Relaxed structures from a DFT study of aniline adsorbed on amorphous SiO2 with 4.1 Si-CH3 per nm²

They can include metastable forms and reference structures, such as a clean host or a free molecule. Learned potentials proposed many of the starting structures, and made any amorphous part.

A slab (C12H31NO54Si29), relaxed in r2SCAN+rVV10 with the first 34 atoms held:
127
Lattice="12.0481 0 0 -0.1842 12.0409 0 0 0 32" pbc="T T F"
H 6.495 8.504 5
H 1.397 2.37 5.221
H 5.891 4.253 5.189
H 11.44 11.547 5.236
O 0.269 11.591 5.618
O 0.771 2.226 5.933
O 8.161 3.645 6.092
H 10.633 4.226 6.212
Si 6.606 3.958 6.436
Si 6.571 8.685 6.449
Si 0.771 0.764 6.654
O 7.192 10.182 6.744
H 2.94 4.14 6.884
Si 9.444 3.98 7.027
O 5.941 2.668 7.147
O 7.549 7.546 7.092
O 5.076 8.57 7.086
O 2.237 0.405 7.21
O 6.488 5.182 7.481
O 9.145 0.083 7.704
O 11.695 0.874 7.784
O 9.067 5.368 7.81
O 3.884 10.753 7.875
O 9.703 2.679 7.951
Si 7.654 6.183 7.968
Si 7.948 10.878 8
Si 3.326 0.06 8.346
Si 10.2 1.178 8.301
Si 4.285 9.267 8.312
O 8.806 9.659 8.647
O 2.967 8.441 8.835
O 6.863 11.426 9.101
O 5.329 9.28 9.562
O 2.308 11.819 9.685
Si 2.993 4.303 8.335
O 2.99 5.897 8.488
O 4.468 1.166 8.657
Si 5.357 2.517 8.668
O 4.362 3.743 8.996
O 1.771 3.624 9.157
O 7.324 6.447 9.529
Si 2.84 7.034 9.595
O 6.498 2.621 9.833
O 10.327 1.08 9.9
Si 9.22 9.477 10.205
O 1.414 6.825 10.338
O 10.7 10.031 10.451
O 11.693 3.269 10.558
O 4.142 7.034 10.584
Si 1.26 3.335 10.671
O 9.036 7.965 10.71
Si 7.105 11.45 10.712
O 9.008 3.138 10.818
Si 10.431 2.33 10.929
Si 4.984 8.404 10.914
Si 7.569 2.399 11.039
Si 7.701 7.077 10.969
Si 2.016 0.318 11.127
O 7.926 0.833 11.062
O 8.2 10.347 11.093
O 1.962 1.953 11.193
O 0.33 11.855 11.343
O 6.418 7.953 11.512
O 1.633 4.595 11.657
O 5.884 11.216 11.745
Si 1.159 6.155 11.803
O 3.97 9.249 11.848
Si 11.458 10.606 11.755
H 4.573 4.537 11.87
O 8.055 5.991 12.086
O 0.356 9.367 12.192
O 2.785 11.664 12.248
O 10.742 1.773 12.399
O 11.718 6.215 12.443
O 7.055 2.703 12.55
H 4.244 5.945 12.703
H 4.183 2.357 12.808
N 4.556 4.988 12.772
O 1.963 7.195 12.791
Si 3.384 10.309 12.931
O 10.425 11.196 12.873
H 10.397 4.321 13.167
H 8.905 3.472 13.281
Si 1.172 8.547 13.324
Si 6.01 11.171 13.408
Si 10.341 0.662 13.511
Si 8.569 5.854 13.641
C 3.892 2.861 13.723
H 7.127 9.041 13.67
H 8.322 10.326 13.721
C 4.015 4.253 13.81
C 9.478 4.251 13.751
O 6.249 0.641 13.946
O 8.783 0.975 13.862
Si 7.363 1.803 13.919
O 2.282 9.572 13.868
O 4.567 10.664 13.942
Si 11.317 6.655 14.006
O 9.731 6.982 13.984
C 7.319 10.051 14.034
O 0.071 8.042 14.385
H 6.359 5.398 14.594
H 6.731 7.119 14.636
H 0.404 0.762 14.738
H 3.357 1.047 14.711
C 3.419 2.126 14.799
H 9.739 3.953 14.764
H 0 4.412 14.827
C 7.151 6.121 14.785
C 11.395 0.848 15.002
C 3.649 4.883 15.009
H 3.745 5.962 15.09
H 7.278 10.036 15.126
C 11.92 5.413 15.238
H 11.248 1.822 15.473
C 7.136 2.737 15.482
H 6.118 3.131 15.515
H 0.847 5.743 15.6
H 11.171 0.074 15.74
H 7.831 3.55 15.665
H 7.458 6.044 15.83
C 3.058 2.754 15.988
C 3.18 4.137 16.08
H 11.254 5.346 16.101
H 7.231 2.014 16.296
H 2.696 2.175 16.828
H 2.909 4.643 17

A slab (C12H31NO54Si29), relaxed in r2SCAN+rVV10 with the first 34 atoms held:
127
Lattice="12.0481 0 0 -0.1842 12.0409 0 0 0 32" pbc="T T F"
H 6.495 8.504 5
H 1.397 2.37 5.221
H 5.891 4.253 5.189
H 11.44 11.547 5.236
O 0.269 11.591 5.618
O 0.771 2.226 5.933
O 8.161 3.645 6.092
H 10.633 4.226 6.212
Si 6.606 3.958 6.436
Si 6.571 8.685 6.449
Si 0.771 0.764 6.654
O 7.192 10.182 6.744
H 2.94 4.14 6.884
Si 9.444 3.98 7.027
O 5.941 2.668 7.147
O 7.549 7.546 7.092
O 5.076 8.57 7.086
O 2.237 0.405 7.21
O 6.488 5.182 7.481
O 9.145 0.083 7.704
O 11.695 0.874 7.784
O 9.067 5.368 7.81
O 3.884 10.753 7.875
O 9.703 2.679 7.951
Si 7.654 6.183 7.968
Si 7.948 10.878 8
Si 3.326 0.06 8.346
Si 10.2 1.178 8.301
Si 4.285 9.267 8.312
O 8.806 9.659 8.647
O 2.967 8.441 8.835
O 6.863 11.426 9.101
O 5.329 9.28 9.562
O 2.308 11.819 9.685
Si 2.994 4.303 8.333
O 2.988 5.896 8.482
O 4.469 1.164 8.659
Si 5.355 2.518 8.666
O 4.363 3.743 8.987
O 1.773 3.618 9.156
O 7.333 6.45 9.53
Si 2.845 7.031 9.593
O 6.509 2.623 9.816
O 10.332 1.086 9.901
Si 9.221 9.485 10.206
O 1.414 6.825 10.33
O 10.697 10.05 10.452
O 11.706 3.271 10.576
O 4.142 7.029 10.585
Si 1.276 3.34 10.676
O 9.044 7.973 10.715
Si 7.106 11.459 10.71
O 9.014 3.145 10.815
Si 10.436 2.335 10.931
Si 4.986 8.394 10.914
Si 7.571 2.41 11.026
Si 7.708 7.083 10.967
Si 2.019 0.322 11.127
O 7.926 0.843 11.062
O 8.195 10.352 11.094
O 1.974 1.956 11.205
O 0.335 11.859 11.358
O 6.425 7.955 11.512
O 1.661 4.602 11.652
O 5.882 11.237 11.744
Si 1.176 6.16 11.8
Si 11.451 10.617 11.763
O 3.989 9.251 11.857
O 8.062 5.996 12.084
O 0.329 9.371 12.214
O 2.798 11.667 12.239
O 10.729 1.778 12.405
O 11.735 6.202 12.448
O 7.048 2.726 12.534
O 1.966 7.216 12.775
Si 3.382 10.309 12.924
O 10.41 11.207 12.876
H 4.148 5.005 13.026
H 3.888 2.559 13.162
H 10.403 4.316 13.151
H 8.911 3.469 13.272
Si 1.171 8.549 13.327
Si 5.998 11.206 13.402
Si 10.317 0.669 13.514
Si 8.589 5.856 13.634
C 9.488 4.248 13.739
H 7.089 9.079 13.702
H 8.306 10.343 13.711
O 8.75 0.975 13.847
O 6.203 0.686 13.935
Si 7.347 1.828 13.902
O 2.28 9.58 13.864
O 4.554 10.699 13.945
C 3.737 3.172 14.044
C 3.88 4.549 13.973
Si 11.34 6.639 14.011
O 9.753 6.973 13.987
C 7.303 10.092 14.044
O 0.09 8.025 14.401
H 6.356 5.43 14.575
H 6.771 7.138 14.638
H 3.788 0.654 14.674
H 0.36 0.783 14.791
H 9.753 3.951 14.751
H -0.022 4.381 14.823
C 7.168 6.129 14.772
C 11.342 0.856 15.025
H 3.803 6.421 15.035
C 3.689 5.346 15.099
H 7.276 10.098 15.137
C 11.94 5.387 15.233
N 3.213 1.181 15.315
C 3.395 2.555 15.256
H 11.169 1.824 15.499
C 7.138 2.763 15.468
H 6.143 3.212 15.492
H 0.888 5.689 15.562
H 7.872 3.536 15.666
H 11.106 0.075 15.752
H 7.461 6.026 15.819
H 11.299 5.344 16.116
H 3.251 0.79 16.243
H 7.185 2.03 16.278
C 3.355 4.737 16.304
C 3.203 3.36 16.386
H 3.208 5.34 17.193
H 2.942 2.895 17.331

A slab (C12H31NO54Si29), relaxed in r2SCAN+rVV10 with the first 34 atoms held:
127
Lattice="12.0481 0 0 -0.1842 12.0409 0 0 0 32" pbc="T T F"
H 6.495 8.504 5
H 1.397 2.37 5.221
H 5.891 4.253 5.189
H 11.44 11.547 5.236
O 0.269 11.591 5.618
O 0.771 2.226 5.933
O 8.161 3.645 6.092
H 10.633 4.226 6.212
Si 6.606 3.958 6.436
Si 6.571 8.685 6.449
Si 0.771 0.764 6.654
O 7.192 10.182 6.744
H 2.94 4.14 6.884
Si 9.444 3.98 7.027
O 5.941 2.668 7.147
O 7.549 7.546 7.092
O 5.076 8.57 7.086
O 2.237 0.405 7.21
O 6.488 5.182 7.481
O 9.145 0.083 7.704
O 11.695 0.874 7.784
O 9.067 5.368 7.81
O 3.884 10.753 7.875
O 9.703 2.679 7.951
Si 7.654 6.183 7.968
Si 7.948 10.878 8
Si 3.326 0.06 8.346
Si 10.2 1.178 8.301
Si 4.285 9.267 8.312
O 8.806 9.659 8.647
O 2.967 8.441 8.835
O 6.863 11.426 9.101
O 5.329 9.28 9.562
O 2.308 11.819 9.685
Si 2.994 4.308 8.336
O 2.992 5.902 8.484
O 4.469 1.165 8.658
Si 5.354 2.518 8.666
O 4.365 3.746 8.989
O 1.775 3.633 9.164
O 7.324 6.451 9.529
Si 2.85 7.032 9.6
O 6.496 2.623 9.833
O 10.317 1.07 9.9
Si 9.222 9.479 10.204
O 1.431 6.82 10.354
O 10.7 10.038 10.446
O 11.688 3.257 10.535
O 4.158 7.038 10.575
Si 1.255 3.338 10.674
O 9.039 7.967 10.713
Si 7.102 11.445 10.712
O 9.007 3.132 10.817
Si 10.431 2.324 10.923
Si 4.981 8.409 10.914
Si 7.568 2.395 11.034
Si 7.7 7.084 10.966
Si 2.018 0.321 11.127
O 7.917 0.829 11.07
O 8.199 10.345 11.093
O 1.957 1.953 11.193
O 0.336 11.85 11.352
O 6.416 7.955 11.519
O 1.589 4.584 11.677
O 5.882 11.206 11.745
Si 1.167 6.155 11.821
Si 11.456 10.606 11.756
O 3.966 9.25 11.85
H 4.968 4.367 11.988
O 8.038 5.989 12.082
O 0.339 9.36 12.197
O 2.795 11.674 12.246
O 10.745 1.775 12.395
O 7.046 2.713 12.544
O 11.717 6.233 12.452
N 4.433 4.878 12.67
H 4.696 5.844 12.763
O 1.959 7.202 12.811
H 4.143 2.262 12.885
Si 3.381 10.314 12.931
O 10.418 11.2 12.869
H 10.403 4.328 13.157
H 8.915 3.471 13.267
Si 1.165 8.551 13.332
Si 6.008 11.17 13.408
Si 10.339 0.665 13.506
Si 8.571 5.852 13.633
C 9.483 4.253 13.738
H 7.127 9.043 13.69
H 8.322 10.329 13.721
C 3.871 2.813 13.778
C 4.01 4.207 13.793
O 6.246 0.644 13.936
O 8.781 0.984 13.854
Si 7.36 1.806 13.912
O 2.27 9.588 13.866
O 4.566 10.662 13.944
Si 11.311 6.668 14.011
O 9.72 6.987 13.981
C 7.32 10.057 14.042
O 0.061 8.055 14.398
H 6.367 5.352 14.605
H 6.691 7.086 14.597
H 0.399 0.751 14.739
H 9.744 3.953 14.751
H -0.002 4.429 14.839
C 7.139 6.104 14.768
H 3.335 1.056 14.862
C 3.407 2.138 14.895
C 11.39 0.848 15
C 3.664 4.901 14.962
H 3.766 5.982 14.987
H 7.284 10.055 15.134
C 11.901 5.427 15.252
H 11.252 1.825 15.466
C 7.14 2.736 15.479
H 6.122 3.131 15.524
H 0.818 5.763 15.632
H 11.157 0.08 15.74
H 7.84 3.543 15.664
H 7.442 6.059 15.816
C 3.066 2.829 16.055
C 3.203 4.213 16.076
H 11.22 5.351 16.102
H 7.237 2.005 16.287
H 2.711 2.296 16.928
H 2.952 4.769 16.973

A slab (C12H31NO54Si29), relaxed in r2SCAN+rVV10 with the first 34 atoms held:
127
Lattice="12.0481 0 0 -0.1842 12.0409 0 0 0 32" pbc="T T F"
H 6.495 8.504 5
H 1.397 2.37 5.221
H 5.891 4.253 5.189
H 11.44 11.547 5.236
O 0.269 11.591 5.618
O 0.771 2.226 5.933
O 8.161 3.645 6.092
H 10.633 4.226 6.212
Si 6.606 3.958 6.436
Si 6.571 8.685 6.449
Si 0.771 0.764 6.654
O 7.192 10.182 6.744
H 2.94 4.14 6.884
Si 9.444 3.98 7.027
O 5.941 2.668 7.147
O 7.549 7.546 7.092
O 5.076 8.57 7.086
O 2.237 0.405 7.21
O 6.488 5.182 7.481
O 9.145 0.083 7.704
O 11.695 0.874 7.784
O 9.067 5.368 7.81
O 3.884 10.753 7.875
O 9.703 2.679 7.951
Si 7.654 6.183 7.968
Si 7.948 10.878 8
Si 3.326 0.06 8.346
Si 10.2 1.178 8.301
Si 4.285 9.267 8.312
O 8.806 9.659 8.647
O 2.967 8.441 8.835
O 6.863 11.426 9.101
O 5.329 9.28 9.562
O 2.308 11.819 9.685
Si 2.997 4.309 8.336
O 2.998 5.903 8.482
O 4.469 1.164 8.658
Si 5.355 2.517 8.666
O 4.367 3.745 8.989
O 1.777 3.638 9.166
O 7.324 6.45 9.529
Si 2.851 7.032 9.598
O 6.496 2.621 9.834
O 10.318 1.07 9.9
Si 9.222 9.479 10.204
O 1.43 6.818 10.348
O 10.699 10.039 10.447
O 11.689 3.256 10.533
O 4.156 7.039 10.578
Si 1.256 3.34 10.674
O 9.039 7.966 10.712
Si 7.102 11.445 10.712
O 9.008 3.132 10.817
Si 10.432 2.324 10.923
Si 4.981 8.41 10.915
Si 7.57 2.393 11.034
Si 7.701 7.084 10.966
Si 2.017 0.323 11.127
O 7.922 0.828 11.069
O 8.197 10.343 11.094
O 1.959 1.955 11.193
O 0.334 11.854 11.348
O 6.416 7.955 11.518
O 1.583 4.586 11.68
O 5.883 11.21 11.746
Si 1.162 6.157 11.816
Si 11.457 10.608 11.754
H 4.992 4.288 11.944
O 3.968 9.253 11.851
O 8.039 5.989 12.082
O 0.345 9.365 12.193
O 2.792 11.674 12.247
O 10.747 1.777 12.395
O 11.711 6.241 12.442
O 7.048 2.708 12.544
N 4.456 4.82 12.609
H 4.718 5.788 12.673
O 1.956 7.202 12.806
H 4.153 2.211 12.898
Si 3.381 10.316 12.932
O 10.42 11.201 12.869
H 10.4 4.33 13.153
H 8.913 3.471 13.271
Si 1.165 8.553 13.329
Si 6.009 11.169 13.409
Si 10.343 0.666 13.506
Si 8.57 5.854 13.634
C 9.483 4.254 13.739
H 7.131 9.042 13.677
H 8.322 10.331 13.725
C 3.889 2.788 13.776
C 4.034 4.181 13.752
O 6.253 0.641 13.942
O 8.785 0.985 13.856
Si 7.363 1.805 13.914
O 2.272 9.587 13.866
O 4.566 10.665 13.945
Si 11.312 6.671 14.005
O 9.72 6.987 13.983
C 7.319 10.053 14.039
O 0.059 8.059 14.393
H 6.362 5.362 14.603
H 6.697 7.094 14.598
H 0.404 0.757 14.737
H 9.748 3.957 14.751
H -0.009 4.425 14.822
C 7.139 6.109 14.768
H 3.355 1.064 14.912
C 3.43 2.146 14.915
C 3.696 4.909 14.903
H 3.801 5.989 14.897
C 11.395 0.848 15
H 7.278 10.04 15.131
C 11.917 5.425 15.234
H 11.252 1.823 15.47
C 7.141 2.74 15.478
H 6.125 3.137 15.519
H 0.848 5.752 15.587
H 11.166 0.076 15.737
H 7.842 3.547 15.662
H 7.441 6.061 15.816
C 3.241 4.254 16.038
C 3.101 2.87 16.058
H 11.258 5.361 16.102
H 7.236 2.013 16.289
H 2.752 2.364 16.949
H 2.998 4.835 16.921
